Relaxed point defects in Ag2HgSnTeS3 (Cm)

Each is one defect in a periodic cell, named by the atoms that it adds and removes. Nearby atoms may have rearranged, and its site needn't be the most stable one. Unless it was free, the lattice is the bulk crystal's, which may come from another functional.

One Te vacancy (Ag16Hg8S24Sn8Te7), relaxed in r2SCAN+rVV10:
63
Lattice="-8.4398 -8.1321 -0.0181 8.4398 -8.1321 0.0181 0.156 24.3962 12.1477" pbc="T T T"
Ag -4.162 -10.522 -0.008
Ag -4.162 -5.742 -0.008
Ag 4.23 -10.54 0.058
Ag 0.079 -9.769 0.066
Ag 0.079 -6.495 0.066
Ag 4.23 -5.724 0.058
S -6.369 -5.994 1.305
S 2.071 -2.138 1.323
S 2.11 -10.287 1.449
S -2.092 -10.068 1.375
S 6.302 -6.31 1.373
S -2.092 -6.196 1.375
S 2.11 -5.977 1.449
S -2.138 -1.822 1.355
Hg 2.656 0 2.476
Hg 6.125 -4.208 2.699
Hg -2.315 -3.924 2.681
Sn -2.088 -8.132 2.849
Sn -6.458 -4.102 2.884
Sn 1.982 -4.03 2.902
Hg -6.084 0 2.978
Sn -1.648 0 3.099
S -0.051 -3.837 4.191
S -3.924 0 4.218
S -0.051 3.837 4.191
S 4.371 0 4.293
Te 4.122 4.019 4.608
Te -4.318 4.113 4.59
Te 0.029 8.132 4.583
Ag 0.116 5.65 5.921
Ag 0.116 10.614 5.921
Ag -4.123 1.683 6.031
Ag 4.317 6.449 6.049
Ag 4.435 1.705 6.181
Ag -4.005 6.427 6.163
Ag 0.16 -2.518 6.257
Ag 0.16 2.518 6.257
S 2.235 1.907 7.425
S -2.027 2.109 7.408
S 6.413 6.023 7.426
S -6.205 6.225 7.407
S 2.173 6.187 7.381
S 2.173 10.077 7.381
S -1.916 6.006 7.457
S -1.916 10.258 7.457
Sn 2.045 8.132 8.85
Sn -2.095 4.049 8.9
Hg 2.127 4.099 8.913
Sn -6.367 8.132 8.917
Sn -2.095 12.215 8.9
Hg 2.127 12.165 8.913
Hg -2.14 8.132 8.985
Hg 6.305 8.132 8.963
S 0.109 8.132 10.286
S -4.09 12.186 10.26
S 4.35 12.21 10.278
S 0.086 16.264 10.299
Te -4.303 16.264 10.631
Te 0.009 12.253 10.669
Te 4.156 16.264 10.721
Te 0.009 20.276 10.669
Ag 0.094 9.847 12.125
Ag 0.094 22.681 12.125

One Ag vacancy (Ag15Hg8S24Sn8Te8), relaxed in r2SCAN+rVV10:
63
Lattice="-8.4398 -8.1321 -0.0181 8.4398 -8.1321 0.0181 0.156 24.3962 12.1477" pbc="T T T"
Ag -4.11 -10.506 0.02
Ag 0.109 -6.434 0.007
Ag -4.201 -5.759 0.091
Ag 4.408 -5.729 0.095
S -6.447 -5.863 1.237
S 6.537 -6.232 1.319
S 2.16 -10.221 1.379
S -2.017 -10.091 1.363
S -2.058 -6.208 1.357
S 2.19 -5.963 1.373
S 2.151 -2.1 1.363
S -2.044 -1.937 1.357
Hg 1.93 0.174 2.676
Sn -2.214 -8.154 2.829
Hg 6.233 -4.176 2.792
Hg -2.211 -4.055 2.838
Sn -6.417 -4.042 2.822
Sn -2.185 0.027 2.812
Hg 2.009 -8.099 2.86
Sn 2.034 -4.023 2.852
S 0.042 -4.092 4.22
S -4.169 -0.013 4.206
S 4.192 0.004 4.155
S 0.036 4.11 4.227
Te -0.069 -0.04 4.593
Te 4.126 4.04 4.638
Te -4.282 4.084 4.6
Te -0.112 8.177 4.625
Ag 0.171 2.373 6.02
Ag -4.064 6.515 6.047
Ag 0.191 -2.434 6.094
Ag 4.384 1.598 6.084
Ag -4.045 1.67 6.062
Ag 0.159 5.782 6.096
Ag 4.444 6.443 6.099
Ag 0.168 10.558 6.16
S 2.225 1.906 7.447
S -1.963 2.137 7.432
S 2.259 6.196 7.442
S -2.001 6.037 7.453
S 6.502 6.003 7.505
S -6.186 6.153 7.475
S 2.266 10.072 7.468
S -2.013 10.27 7.456
Sn -2.142 4.079 8.901
Hg 2.145 4.058 8.929
Sn -6.317 8.113 8.925
Sn 2.093 8.13 8.93
Hg -1.934 8.14 9.03
Hg 6.379 8.163 8.985
Sn -2.077 12.194 8.967
Hg 2.028 12.211 9.05
S -4.093 12.188 10.318
S 4.338 12.17 10.332
S 0.203 8.288 10.398
S 0.16 16.198 10.36
Te -4.214 16.272 10.677
Te 4.253 16.298 10.688
Te -0.013 20.332 10.656
Te -0.048 11.842 10.801
Ag 0.26 14.297 12.022
Ag 4.461 13.904 12.146
Ag 0.246 22.724 12.086
